Relaxed crystal structures

Gd2CoAl4Ge2 (I4/mmm), relaxed in r2SCAN:
{"group": "I4/mmm", "cell": {"a": 4.133, "c": 19.53}, "sites": [["Gd", "4e", 0, 0, 0.1837], ["Co", "2a", 0, 0, 0], ["Al", "8g", 0, 0.5, 0.065], ["Ge", "4e", 0, 0, 0.3387]]}

Pr2CoAl4Si2 (I4/mmm), relaxed in r2SCAN:
{"group": "I4/mmm", "cell": {"a": 4.178, "c": 19.823}, "sites": [["Pr", "4e", 0, 0, 0.1839], ["Co", "2a", 0, 0, 0], ["Al", "8g", 0, 0.5, 0.0642], ["Si", "4e", 0, 0, 0.3448]]}

Lu2CoGa4Ge2 (I4/mmm), relaxed in r2SCAN:
{"group": "I4/mmm", "cell": {"a": 4.09, "c": 19.009}, "sites": [["Lu", "4e", 0, 0, 0.1798], ["Co", "2a", 0, 0, 0], ["Ga", "8g", 0, 0.5, 0.0672], ["Ge", "4e", 0, 0, 0.3289]]}

Lu2CoAl4Ge2 (I4/mmm), relaxed in r2SCAN:
{"group": "I4/mmm", "cell": {"a": 4.063, "c": 19.128}, "sites": [["Lu", "4e", 0, 0, 0.1844], ["Co", "2a", 0, 0, 0], ["Al", "8g", 0, 0.5, 0.0665], ["Ge", "4e", 0, 0, 0.334]]}

Am2CoAl4Ge2 (I4/mmm), relaxed in r2SCAN:
{"group": "I4/mmm", "cell": {"a": 4.141, "c": 19.904}, "sites": [["Am", "4e", 0, 0, 0.1861], ["Co", "2a", 0, 0, 0], ["Al", "8g", 0, 0.5, 0.0649], ["Ge", "4e", 0, 0, 0.3449]]}

Pr2CoGa4Si2 (I4/mmm), relaxed in r2SCAN:
{"group": "I4/mmm", "cell": {"a": 4.213, "c": 19.584}, "sites": [["Pr", "4e", 0, 0, 0.1805], ["Co", "2a", 0, 0, 0], ["Ga", "8g", 0, 0.5, 0.0644], ["Si", "4e", 0, 0, 0.3411]]}

Gd2CoGa4Ge2 (I4/mmm), relaxed in r2SCAN:
{"group": "I4/mmm", "cell": {"a": 4.168, "c": 19.346}, "sites": [["Gd", "4e", 0, 0, 0.1791], ["Co", "2a", 0, 0, 0], ["Ga", "8g", 0, 0.5, 0.0653], ["Ge", "4e", 0, 0, 0.3337]]}
